Relaxed point defects in AlIn2GaAs4 (I-4)

Each is one defect in a periodic cell, named by the atoms that it adds and removes. Nearby atoms may have rearranged, and its site needn't be the most stable one. Unless it was free, the lattice is the bulk crystal's, which may come from another functional.

One interstitial As atom (Al6As25Ga6In12, charge +2, atomic moments summing to 0.6 μB), loosely relaxed in r2SCAN:
49
Lattice="2.9481 -8.8443 -5.8579 2.9481 8.8443 -5.8579 8.8443 -2.9481 5.8579" pbc="T T T"
In 5.878 -3.041 -8.762
Ga 8.733 -0.043 -8.787
In 5.807 2.937 -8.697
As 7.775 -4.41 -7.392
As 10.179 -1.449 -7.364
As 4.331 -1.506 -7.291
As 7.535 1.498 -7.331
As 4.232 4.449 -7.282
In 5.964 -0.032 -5.855
Al 8.976 -2.933 -5.796
Al 2.99 2.923 -5.829
In 5.184 -5.912 -5.665
As 7.515 4.345 -4.532
As 7.406 -7.482 -4.398
As 10.444 -4.285 -4.408
As 7.442 -1.644 -4.402
As 13.273 -1.624 -4.393
As 4.525 1.632 -4.399
As 10.362 1.628 -4.417
As 4.395 7.439 -4.391
As 4.26 -4.094 -4.212
Ga 6.185 2.954 -3.105
In 8.914 -5.816 -2.958
In 8.984 -0.062 -2.957
In 2.979 0.011 -2.962
Ga 11.87 -2.974 -2.899
Ga 5.986 -2.898 -2.891
As 10.455 -7.356 -1.47
As 7.281 -4.408 -1.493
As 4.594 -1.449 -1.469
As 1.122 1.337 -1.526
As 7.352 1.422 -1.503
As 10.445 4.374 -1.478
As 10.551 -1.515 -1.442
As 4.41 2.072 -1.003
Al 5.994 -5.905 -0.057
In 8.857 -8.847 -0.011
Al 11.73 -5.832 -0.01
In 2.963 -2.937 -0.043
In 8.862 -2.923 -0.014
Al 5.978 -0.035 -0.014
In 8.914 2.882 0.01
Al 11.706 5.792 0.049
As 10.292 -4.532 1.465
As 7.377 -1.343 1.459
As 10.335 1.238 1.494
Ga 8.851 -5.888 2.921
In 5.923 -2.944 2.943
Ga 8.773 0.013 2.919

One interstitial As atom (Al6As25Ga6In12, charge -2, atomic moments summing to 0.5 μB), loosely relaxed in r2SCAN:
49
Lattice="2.9481 -8.8443 -5.8579 2.9481 8.8443 -5.8579 8.8443 -2.9481 5.8579" pbc="T T T"
In 5.544 -2.709 -8.928
In 5.927 2.966 -8.729
Ga 8.76 -0.049 -8.63
As 7.159 -4.153 -7.607
As 4.295 4.46 -7.27
As 10.103 -1.582 -7.232
As 4.251 -1.371 -7.15
As 7.474 1.458 -7.191
In 5.92 -5.819 -5.895
Al 8.815 -3.303 -5.926
Al 2.931 -2.945 -5.806
Al 8.85 2.942 -5.79
Al 2.996 3.009 -5.767
In 5.908 5.947 -5.788
In 5.965 -0.034 -5.644
As 10.435 1.608 -4.46
As 7.477 -1.827 -4.43
As 4.364 7.572 -4.385
As 7.223 -7.598 -4.269
As 4.432 -4.241 -4.34
As 10.511 -4.231 -4.281
As 13.292 -1.598 -4.334
As 4.417 1.642 -4.307
As 7.358 4.268 -4.342
In 9.216 -0.309 -3.141
In 8.855 -5.882 -2.986
Ga 5.915 -2.907 -2.855
In 2.926 0.012 -2.872
Ga 11.795 2.963 -2.899
Ga 11.853 -2.898 -2.784
Ga 5.847 2.98 -2.822
As 7.461 1.052 -1.956
As 10.494 -7.359 -1.477
As 10.427 4.438 -1.474
As 7.223 -4.434 -1.422
As 4.588 -1.404 -1.399
As 1.291 1.507 -1.45
As 10.587 -1.487 -1.318
As 5.986 2.863 -0.391
In 8.729 2.785 -0.237
In 8.9 -8.901 -0.068
Al 5.946 0.262 -0.097
Al 11.765 -11.759 0.006
In 8.801 -2.896 0.032
As 7.314 -1.214 1.426
As 10.225 1.355 1.378
As 10.293 -4.545 1.492
In 5.878 -2.877 2.91
Ga 8.848 0.018 2.907

One interstitial Ga atom (Al6As24Ga7In12, charge +3), relaxed in r2SCAN:
49
Lattice="2.9481 -8.8443 -5.8579 2.9481 8.8443 -5.8579 8.8443 -2.9481 5.8579" pbc="T T T"
Al 5.908 -0.011 -11.691
In 5.836 -2.886 -8.855
In 5.867 2.937 -8.776
Ga 8.775 -0.053 -8.678
As 7.574 -4.458 -7.303
As 4.303 -1.502 -7.273
As 10.223 -1.454 -7.32
As 7.522 1.501 -7.317
As 4.27 4.416 -7.315
In 5.719 -5.902 -5.868
Al 8.881 -2.857 -5.852
In 5.935 0.009 -5.853
Al 2.997 2.935 -5.855
Al 2.948 -2.952 -5.824
In 11.791 0.012 -5.814
Al 8.852 2.941 -5.842
Ga 8.864 -5.93 -5.739
As 7.369 -7.514 -4.428
As 4.398 -4.265 -4.355
As 10.338 -4.303 -4.419
As 7.363 -1.631 -4.377
As 13.261 -1.649 -4.399
As 4.431 1.593 -4.406
As 10.333 1.656 -4.374
As 7.402 4.29 -4.418
As 4.477 7.506 -4.405
In 8.983 -0.093 -3
In 2.959 -0.023 -2.951
Ga 5.929 2.94 -3.045
Ga 5.897 -2.96 -2.921
Ga 11.889 -2.919 -2.828
In 8.842 -5.91 -2.725
As 4.559 -1.498 -1.492
As 1.307 1.419 -1.5
As 7.229 1.475 -1.46
As 10.521 4.455 -1.504
As 10.508 -7.407 -1.421
As 7.196 -4.395 -1.427
As 10.484 -1.511 -1.413
In 2.966 -2.979 -0.031
In 8.845 -2.968 0.036
Al 5.889 -0.109 -0.011
In 9.046 2.942 -0.019
As 10.325 -4.582 1.461
As 7.379 -1.332 1.467
As 10.355 1.254 1.501
Ga 8.888 -5.895 2.94
In 5.905 -2.95 2.918
Ga 8.823 -0.029 2.947

One interstitial Ga atom (Al6As24Ga7In12, charge +1), relaxed in r2SCAN:
49
Lattice="2.9481 -8.8443 -5.8579 2.9481 8.8443 -5.8579 8.8443 -2.9481 5.8579" pbc="T T T"
In 5.917 -2.933 -8.753
Ga 8.771 0.149 -8.674
As 4.207 4.319 -7.404
As 7.547 -4.4 -7.301
As 4.287 -1.454 -7.31
As 10.186 -1.449 -7.299
As 7.453 1.562 -7.238
In 5.782 5.809 -6.023
In 5.9 -5.854 -5.866
Al 2.985 -8.814 -5.825
Al 2.971 -2.928 -5.847
Al 8.858 -2.93 -5.832
In 5.869 0.011 -5.815
Al 2.931 2.932 -5.826
As 7.388 -7.449 -4.378
As 4.44 -4.249 -4.391
As 10.341 -4.247 -4.384
As 7.387 -1.597 -4.394
As 13.257 -1.628 -4.418
As 10.311 1.648 -4.417
As 4.425 1.654 -4.366
As 7.379 4.332 -4.372
As 4.438 7.546 -4.372
In 2.959 -5.906 -2.991
In 8.88 -5.85 -2.89
Ga 5.926 -2.933 -2.937
Ga 11.81 -2.932 -2.911
In 2.951 0.026 -2.922
In 8.875 0.014 -2.933
Ga 5.905 2.984 -2.915
In 9.025 5.772 -2.752
As 10.499 -7.345 -1.454
As 7.229 -4.396 -1.454
As 4.598 -1.452 -1.481
As 10.477 -1.465 -1.456
As 7.271 1.515 -1.478
As 1.343 1.481 -1.435
As 10.596 4.311 -1.344
In 8.868 -8.798 -0.002
Al 5.905 -5.832 0.023
In 8.867 -2.947 0.001
Al 5.97 0.062 -0.016
In 8.85 2.926 0.071
As 10.339 -4.563 1.467
Ga 4.414 -1.485 1.536
As 7.422 -1.334 1.502
As 10.346 1.322 1.501
Ga 8.864 -5.916 2.888
Ga 8.878 0.013 2.97

One interstitial Al atom (Al7As24Ga6In12, charge +3), relaxed in r2SCAN:
49
Lattice="2.9481 -8.8443 -5.8579 2.9481 8.8443 -5.8579 8.8443 -2.9481 5.8579" pbc="T T T"
Al 5.908 -0.012 -11.692
In 5.842 -2.882 -8.86
In 5.865 2.935 -8.776
Ga 8.784 -0.04 -8.698
As 7.556 -4.451 -7.304
As 4.294 -1.504 -7.281
As 10.219 -1.453 -7.323
As 7.526 1.502 -7.321
As 4.273 4.413 -7.311
In 5.717 -5.89 -5.865
Al 8.866 -2.854 -5.858
In 5.931 0.007 -5.866
Al 2.993 2.929 -5.859
Al 8.86 -5.919 -5.783
Al 2.948 -2.95 -5.818
In 11.795 0.008 -5.816
Al 8.853 2.939 -5.839
As 7.406 -7.481 -4.437
As 10.309 -4.33 -4.434
As 13.26 -1.651 -4.4
As 7.357 -1.628 -4.381
As 4.431 1.587 -4.407
As 10.338 1.653 -4.377
As 7.399 4.282 -4.407
As 4.479 7.511 -4.411
As 4.398 -4.262 -4.348
In 8.972 -0.087 -3.007
Ga 5.92 2.936 -3.042
Ga 5.903 -2.961 -2.915
In 2.964 -0.024 -2.94
Ga 11.877 -2.923 -2.844
In 8.85 -5.906 -2.715
As 4.568 -1.497 -1.481
As 1.31 1.423 -1.492
As 10.517 4.447 -1.494
As 10.511 -7.407 -1.414
As 7.201 -4.396 -1.418
As 10.475 -1.512 -1.422
As 7.231 1.472 -1.45
In 2.969 -2.982 -0.026
In 8.847 -2.967 0.043
Al 5.906 -0.109 -0.003
In 9.044 2.926 -0.015
As 10.326 -4.58 1.47
As 7.383 -1.336 1.48
As 10.359 1.253 1.5
Ga 8.886 -5.898 2.944
In 5.905 -2.956 2.927
Ga 8.83 -0.023 2.95

One interstitial In atom (Al6As24Ga6In13, charge +3), loosely relaxed in r2SCAN:
49
Lattice="2.9481 -8.8443 -5.8579 2.9481 8.8443 -5.8579 8.8443 -2.9481 5.8579" pbc="T T T"
Al 5.892 0.008 -11.704
In 5.783 -2.848 -8.887
In 5.87 2.961 -8.784
Ga 8.721 -0.066 -8.666
As 7.512 -4.381 -7.384
As 4.292 -1.479 -7.266
As 10.214 -1.44 -7.331
As 7.498 1.509 -7.31
As 4.258 4.426 -7.324
In 5.695 -5.9 -5.894
Al 8.867 -2.825 -5.865
Al 2.973 2.96 -5.863
Al 2.946 -2.943 -5.828
In 5.912 0.029 -5.844
In 11.794 0.021 -5.828
Al 8.839 2.947 -5.846
In 8.85 -5.905 -5.723
As 7.308 -7.577 -4.398
As 4.402 -4.256 -4.369
As 10.377 -4.222 -4.38
As 7.35 -1.615 -4.389
As 13.264 -1.624 -4.399
As 4.394 1.605 -4.416
As 10.334 1.663 -4.395
As 7.386 4.293 -4.425
As 4.445 7.516 -4.424
Ga 5.897 2.947 -3.065
In 8.993 -0.097 -3.036
In 2.943 -0.021 -2.959
Ga 5.897 -2.954 -2.933
Ga 11.911 -2.869 -2.8
In 8.836 -5.906 -2.689
As 4.54 -1.508 -1.509
As 1.284 1.427 -1.524
As 7.237 1.423 -1.535
As 10.511 4.469 -1.518
As 10.516 -7.404 -1.424
As 7.182 -4.386 -1.426
As 10.471 -1.489 -1.414
In 2.948 -2.974 -0.032
In 8.841 -2.964 0.026
Al 5.871 -0.134 -0.027
In 9.034 2.951 -0.047
As 10.315 -4.58 1.451
As 7.371 -1.335 1.454
As 10.327 1.274 1.481
Ga 8.875 -5.888 2.93
In 5.89 -2.943 2.904
Ga 8.809 -0.018 2.922

One interstitial In atom (Al6As24Ga6In13, charge +1), relaxed in r2SCAN:
49
Lattice="2.9481 -8.8443 -5.8579 2.9481 8.8443 -5.8579 8.8443 -2.9481 5.8579" pbc="T T T"
In 5.916 -2.933 -8.751
Ga 8.757 0.189 -8.641
As 4.162 4.259 -7.463
As 7.555 -4.389 -7.303
As 4.289 -1.449 -7.308
As 10.194 -1.439 -7.264
As 7.426 1.588 -7.213
In 5.722 5.768 -6.114
In 5.911 -5.836 -5.861
Al 2.968 -2.921 -5.851
Al 3.002 -8.815 -5.82
Al 8.863 -2.925 -5.823
In 5.857 0.014 -5.802
As 7.394 -7.417 -4.373
As 4.433 -4.242 -4.398
As 10.347 -4.242 -4.38
As 7.385 -1.595 -4.397
As 13.261 -1.641 -4.431
As 4.414 1.659 -4.361
As 10.3 1.653 -4.437
As 7.373 4.329 -4.373
As 4.431 7.54 -4.369
In 2.966 -5.922 -3.018
In 8.875 -5.83 -2.885
Ga 5.918 -2.925 -2.949
Ga 11.816 -2.929 -2.911
In 2.935 0.032 -2.928
In 8.88 0.014 -2.945
Ga 5.9 2.988 -2.917
In 9.081 5.73 -2.672
As 10.5 -7.334 -1.459
As 7.22 -4.378 -1.454
As 10.469 -1.472 -1.462
As 4.596 -1.439 -1.505
As 7.286 1.529 -1.494
As 1.352 1.489 -1.422
As 10.653 4.257 -1.297
In 8.886 -8.786 0.005
Al 5.899 -5.814 0.019
In 8.864 -2.944 0.004
Al 11.761 -0.028 0.031
Al 5.99 0.093 -0.021
In 8.849 2.917 0.089
As 10.334 -4.565 1.462
In 4.411 -1.556 1.532
As 7.443 -1.332 1.516
As 10.35 1.316 1.509
Ga 8.858 -5.929 2.863
Ga 8.888 0.014 2.984

One interstitial In atom (Al6As24Ga6In13, charge +2, atomic moments summing to 0.6 μB), relaxed in r2SCAN:
49
Lattice="2.9481 -8.8443 -5.8579 2.9481 8.8443 -5.8579 8.8443 -2.9481 5.8579" pbc="T T T"
In 5.91 -2.954 -8.74
Ga 8.753 0.191 -8.627
As 4.155 4.261 -7.451
As 7.545 -4.403 -7.294
As 4.293 -1.452 -7.316
As 10.193 -1.442 -7.276
As 7.427 1.587 -7.208
In 5.719 5.749 -6.112
In 5.887 -5.844 -5.864
Al 3.01 -8.808 -5.82
Al 2.977 -2.912 -5.846
Al 8.85 -2.939 -5.825
In 5.863 -0.004 -5.808
As 7.388 -7.446 -4.38
As 4.436 -4.236 -4.385
As 10.343 -4.243 -4.384
As 7.386 -1.598 -4.391
As 13.259 -1.647 -4.42
As 10.304 1.645 -4.429
As 4.433 1.651 -4.365
As 7.382 4.352 -4.373
As 4.454 7.533 -4.354
In 2.965 -5.917 -3.018
In 8.89 -5.845 -2.891
Ga 5.934 -2.934 -2.933
Ga 11.808 -2.936 -2.905
In 2.935 0.046 -2.918
In 8.887 0.001 -2.944
Ga 5.89 3.002 -2.92
In 9.085 5.747 -2.668
As 7.23 -4.398 -1.464
As 10.464 -1.48 -1.454
As 4.592 -1.443 -1.475
As 7.305 1.553 -1.521
As 10.498 -7.328 -1.446
As 1.334 1.496 -1.436
As 10.648 4.272 -1.31
Al 6.008 0.132 -0.064
In 8.895 -8.788 0.008
Al 5.918 -5.817 0.018
In 8.855 -2.955 -0.004
Al 11.757 -0.043 0.043
In 8.851 2.93 0.088
As 10.342 -4.552 1.469
In 4.409 -1.551 1.521
As 7.404 -1.309 1.492
As 10.341 1.314 1.501
Ga 8.864 -5.92 2.856
Ga 8.865 0.036 2.986

In in place of one As atom (Al6As23Ga6In13, charge -2), loosely relaxed in r2SCAN:
48
Lattice="2.9481 -8.8443 -5.8579 2.9481 8.8443 -5.8579 8.8443 -2.9481 5.8579" pbc="T T T"
In 5.886 -2.925 -8.766
In 5.892 2.951 -8.784
Ga 8.811 0.015 -8.727
As 7.53 -4.365 -7.361
As 4.268 -1.465 -7.306
As 10.177 -1.479 -7.304
As 7.484 1.481 -7.275
As 4.231 4.409 -7.343
Al 3.001 -8.81 -5.854
In 5.97 -5.873 -5.878
Al 2.959 -2.951 -5.859
Al 8.854 -2.967 -5.852
In 5.869 -0.004 -5.81
As 4.376 1.678 -4.463
As 4.434 -4.285 -4.405
As 10.368 -4.245 -4.391
As 7.381 -1.655 -4.433
As 13.276 -1.624 -4.403
As 10.345 1.625 -4.437
As 7.354 4.326 -4.447
As 4.428 7.53 -4.383
As 7.33 -7.549 -4.337
In 8.877 -5.888 -2.969
In 2.983 0.036 -2.955
Ga 5.88 2.973 -2.982
Ga 5.905 -2.936 -2.94
Ga 11.795 -2.94 -2.907
In 8.823 0.014 -2.927
In 8.857 5.831 -2.876
As 10.501 -7.371 -1.487
As 7.228 -4.434 -1.484
As 4.539 -1.493 -1.474
As 10.466 -1.485 -1.505
As 1.373 1.5 -1.456
In 7.112 1.444 -1.438
As 10.546 4.435 -1.417
In 2.911 -2.944 -0.053
In 8.867 -8.827 -0.023
Al 5.9 -5.875 0.01
In 8.844 -2.936 -0.024
Al 11.725 -0.005 -0.032
In 8.854 2.926 -0.039
Al 5.842 -0.089 0.11
As 10.336 -4.56 1.447
As 7.369 -1.393 1.53
As 10.351 1.344 1.484
Ga 8.842 -5.876 2.906
Ga 8.883 -0.004 2.912

In in place of one As atom (Al6As23Ga6In13, charge -1, atomic moments summing to 0.6 μB), loosely relaxed in r2SCAN:
48
Lattice="2.9481 -8.8443 -5.8579 2.9481 8.8443 -5.8579 8.8443 -2.9481 5.8579" pbc="T T T"
In 5.919 -2.961 -8.749
Ga 8.806 0.004 -8.712
As 7.59 -4.448 -7.332
As 4.265 -1.473 -7.323
As 10.175 -1.482 -7.295
As 7.483 1.483 -7.279
As 4.236 4.412 -7.347
In 5.95 -5.895 -5.858
Al 2.958 -2.946 -5.857
Al 2.995 -8.82 -5.832
Al 8.876 -2.97 -5.839
In 5.861 -0.008 -5.844
As 4.347 1.642 -4.484
As 10.368 1.662 -4.459
As 7.38 4.332 -4.463
As 4.44 -4.274 -4.407
As 10.375 -4.259 -4.388
As 7.363 -1.645 -4.437
As 13.275 -1.619 -4.393
As 4.429 7.515 -4.363
As 7.311 -7.543 -4.308
Ga 5.881 2.953 -3.11
In 8.881 -5.893 -2.96
In 8.842 0.059 -3.032
In 2.95 -5.887 -2.931
Ga 5.9 -2.936 -2.931
Ga 11.782 -2.924 -2.912
In 2.965 0.025 -2.931
In 8.858 5.845 -2.868
As 10.499 -7.371 -1.478
As 7.238 -4.423 -1.496
As 4.537 -1.495 -1.465
As 10.419 -1.451 -1.505
As 1.36 1.49 -1.441
In 7.101 1.474 -1.39
As 10.549 4.443 -1.42
In 8.875 -8.839 -0.025
Al 5.909 -5.868 -0.023
In 2.897 -2.941 -0.048
In 8.829 -2.935 -0.013
Al 11.719 0.014 -0.044
In 8.912 2.931 -0.01
Al 5.793 -0.085 0.137
As 10.337 -4.549 1.444
As 7.362 -1.378 1.525
As 10.363 1.326 1.511
Ga 8.855 -5.859 2.911
Ga 8.871 -0.011 2.927

As in place of one Al atom (Al15As65Ga16In32, charge +2), relaxed in r2SCAN:
128
Lattice="0 -11.7924 -11.7157 -11.7924 0 -11.7157 11.7924 0 -11.7157" pbc="T T T"
As 1.618 -10.325 -30.729
In 5.885 -11.784 -29.285
Al -2.942 -8.853 -29.299
As -1.487 -10.163 -27.82
As 4.404 -10.169 -27.826
As 1.475 -7.525 -27.826
Ga -5.888 -8.85 -26.368
Ga 0.002 -8.849 -26.365
In -2.946 -5.913 -26.35
As -4.573 -10.309 -24.893
As 1.316 -10.313 -24.893
As 7.183 -10.307 -24.895
As -1.321 -7.387 -24.895
As 4.568 -7.382 -24.889
As 1.327 -4.436 -24.891
In 2.941 -8.852 -23.425
In -8.813 -8.814 -23.374
In -2.945 -8.85 -23.417
Al 0.004 -5.921 -23.441
In -2.984 -2.987 -23.37
As -7.343 -10.466 -21.973
As -1.464 -10.476 -21.972
As 4.422 -10.475 -21.968
As 10.31 -10.442 -21.952
As -4.43 -7.22 -21.976
As 1.468 -7.225 -21.966
As 7.354 -7.219 -21.955
As -1.47 -4.605 -21.973
As 4.432 -4.578 -21.954
As 1.473 -1.352 -21.953
Ga -2.946 -11.79 -20.517
Ga -8.825 -11.721 -20.493
In -0.004 -8.853 -20.497
In 5.877 -8.851 -20.493
In -11.737 -8.798 -20.462
In -5.886 -8.829 -20.483
Ga -2.962 -5.913 -20.501
Ga 2.944 -5.91 -20.509
In -5.912 -2.969 -20.482
In -0.063 -2.996 -20.458
Ga -2.977 -0.073 -20.494
As 7.534 -10.323 -19.056
As 4.25 -1.471 -19.056
As -4.274 -10.335 -19.042
As 1.628 -10.331 -19.043
As -7.526 -7.361 -19.038
As -1.625 -7.37 -19.038
As 4.262 -7.367 -19.025
As 10.156 -7.356 -19.037
As -4.272 -4.437 -19.037
As 1.629 -4.439 -19.036
As 7.525 -4.43 -19.027
As -1.627 -1.47 -19.012
Al 2.939 -8.859 -17.583
Al -8.839 -8.831 -17.574
Al -2.968 -8.837 -17.599
In -11.785 -5.887 -17.557
In -5.898 -5.9 -17.567
In -0.01 -5.91 -17.555
In 5.894 -5.898 -17.562
Al -8.827 -2.965 -17.599
Al -2.959 -2.966 -17.574
Al 2.937 -2.943 -17.583
In -5.89 -0.015 -17.569
In -0.004 -0.002 -17.534
As -1.492 -10.17 -16.143
As 4.412 -10.165 -16.106
As -4.42 -7.526 -16.114
As 1.486 -7.549 -16.088
As 7.378 -7.529 -16.12
As -7.375 -4.274 -16.113
As -1.48 -4.272 -16.11
As 4.41 -4.267 -16.119
As 10.301 -4.25 -16.088
As -4.408 -1.628 -16.11
As 1.48 -1.632 -16.106
As 7.376 -1.633 -16.107
In -2.995 -11.732 -14.671
Ga -5.917 -8.831 -14.666
Ga -0.075 -8.83 -14.673
In -8.832 -5.91 -14.651
In -2.965 -5.887 -14.652
Ga -11.723 -2.97 -14.672
Ga -5.88 -2.966 -14.666
Ga 5.882 -2.946 -14.651
In -8.8 -0.071 -14.672
In 2.941 -5.884 -14.636
Ga -0.008 -2.946 -14.65
In -2.947 -0.003 -14.629
In 2.94 0 -14.63
As 1.342 -10.317 -13.199
As -1.332 -7.362 -13.178
As 4.569 -7.38 -13.194
As -4.573 -4.415 -13.173
As 1.315 -4.41 -13.181
As 7.218 -4.416 -13.193
As -7.188 -1.492 -13.177
As -1.322 -1.482 -13.178
As 4.567 -1.486 -13.179
As 10.447 -1.485 -13.196
In -2.991 -8.812 -11.763
In -8.809 -2.984 -11.76
Al -5.899 -5.898 -11.734
Al -0.007 -5.878 -11.728
Al 5.895 -5.9 -11.727
In -2.946 -2.945 -11.709
In 2.941 -2.948 -11.703
Al -5.876 -0.001 -11.724
Al -0.002 -0.003 -11.726
Al 5.872 -0.004 -11.725
As 11.788 -0.001 -11.714
As 1.466 -7.195 -10.261
As -1.471 -4.573 -10.254
As 4.427 -4.578 -10.263
As -4.427 -1.322 -10.252
As 1.462 -1.322 -10.256
As 7.338 -1.332 -10.257
Ga -2.95 -5.886 -8.797
Ga 2.958 -5.886 -8.79
In -5.885 -2.943 -8.776
In 0.001 -2.946 -8.784
Ga 2.943 -0.007 -8.801
As 1.623 -4.43 -7.326
As -1.631 -1.468 -7.328
As 4.269 -1.465 -7.325
Al -2.943 -2.94 -5.869
In -0.001 -0.005 -5.876
As 1.489 -1.633 -4.427

As in place of one Ga atom (Al16As65Ga15In32, charge +2), relaxed in r2SCAN:
128
Lattice="0 -11.7924 -11.7157 -11.7924 0 -11.7157 11.7924 0 -11.7157" pbc="T T T"
As 1.627 -10.335 -30.782
Al 2.963 -8.915 -29.314
As -1.481 -10.194 -27.839
As 4.437 -10.173 -27.826
As 1.477 -7.501 -27.844
As -0.004 -8.845 -26.36
In -8.852 -11.791 -26.347
As -4.603 -10.315 -24.902
As 1.351 -10.318 -24.887
As 7.221 -10.311 -24.892
As -1.357 -7.374 -24.883
As 4.595 -7.374 -24.906
As 1.318 -4.394 -24.897
Al 5.904 -11.787 -23.442
In -8.852 -8.851 -23.424
In -2.998 -8.91 -23.384
In 2.991 -8.781 -23.39
Al 0.06 -5.879 -23.425
As -7.366 -10.472 -21.972
As 4.431 -10.475 -21.97
As 10.325 -10.475 -21.977
As -4.437 -7.215 -21.965
As 7.361 -7.22 -21.975
As -1.474 -4.594 -21.99
As 4.431 -4.577 -21.972
As 1.46 -1.325 -21.974
As -1.469 -10.472 -21.946
As 1.464 -7.221 -21.946
Ga 2.938 -11.784 -20.511
Ga 8.849 -11.787 -20.516
In -5.911 -8.856 -20.482
In -0.004 -8.845 -20.464
In 5.905 -8.836 -20.486
Ga -2.944 -5.903 -20.508
Ga 2.96 -5.887 -20.502
In 0.008 -2.958 -20.5
In 5.893 -2.951 -20.497
In -5.899 -2.949 -20.492
As 10.159 -7.36 -19.067
As -4.271 -10.325 -19.035
As 1.626 -10.329 -19.031
As 7.545 -10.335 -19.013
As -7.55 -7.356 -19.01
As -1.632 -7.36 -19.03
As 4.266 -7.367 -19.036
As -4.267 -4.431 -19.042
As 1.623 -4.438 -19.035
As 7.52 -4.429 -19.039
As -1.632 -1.462 -19.034
As 4.268 -1.472 -19.037
In -0.006 -11.789 -17.559
In 5.879 -11.789 -17.565
Al -2.947 -8.849 -17.58
Al 2.943 -8.842 -17.581
Al 8.826 -8.781 -17.598
In -5.883 -5.901 -17.565
In 0.002 -5.902 -17.558
In 5.883 -5.886 -17.58
Al -2.943 -2.956 -17.581
Al 2.96 -2.966 -17.593
In 0.066 -0.047 -17.6
As -1.483 -10.163 -16.111
As 4.405 -10.166 -16.113
As -4.409 -7.524 -16.114
As 1.48 -7.528 -16.111
As 7.353 -7.522 -16.11
As -7.378 -4.271 -16.129
As -1.484 -4.274 -16.111
As 4.412 -4.277 -16.107
As 10.3 -4.244 -16.107
As 1.488 -1.659 -16.107
As -4.417 -1.624 -16.128
As 7.379 -1.625 -16.107
Ga -5.872 -8.847 -14.654
Ga -0.002 -8.845 -14.654
Ga 5.866 -8.842 -14.653
In 8.798 -5.861 -14.691
Ga 5.895 -2.951 -14.663
Ga -5.899 -2.947 -14.656
In 2.991 -0.041 -14.691
In -2.946 -11.787 -14.639
In -8.815 -5.853 -14.589
In -2.946 -5.899 -14.631
In 2.942 -5.903 -14.638
Ga -0.001 -2.977 -14.649
In -2.984 -0.043 -14.583
As 1.316 -10.309 -13.18
As -1.321 -7.382 -13.181
As 4.566 -7.379 -13.174
As -4.577 -4.413 -13.187
As 1.322 -4.423 -13.173
As 7.213 -4.411 -13.161
As -7.222 -1.484 -13.186
As -1.324 -1.506 -13.18
As 4.576 -1.491 -13.162
As 10.467 -1.477 -13.176
Al 0.002 -11.791 -11.73
In -2.944 -8.841 -11.71
Al -5.888 -5.885 -11.723
Al -0.006 -5.903 -11.728
Al 5.885 -5.904 -11.724
In -2.965 -2.961 -11.696
In 2.943 -2.964 -11.701
In -8.833 -2.94 -11.697
In 8.847 -2.935 -11.703
Al -5.911 -0.014 -11.719
Al -0.064 -0.02 -11.71
As 1.464 -7.218 -10.258
As -1.464 -4.575 -10.259
As -4.435 -1.323 -10.254
As 1.47 -1.305 -10.274
As 4.429 -4.583 -10.244
As 7.359 -1.317 -10.246
In -0.002 -8.847 -8.804
Ga -2.964 -5.88 -8.812
Ga 2.937 -5.904 -8.797
In -0.013 -2.94 -8.786
Ga -8.833 -0.021 -8.811
Ga -2.965 -0.012 -8.785
As 1.625 -4.437 -7.318
As -1.627 -1.462 -7.319
As 4.261 -1.466 -7.328
In -0.071 -5.855 -5.887
Al -2.963 -2.937 -5.878
Al 2.939 -2.941 -5.868
In -5.885 -0.017 -5.864
As 1.48 -1.624 -4.398
Ga -0.003 -2.923 -2.936
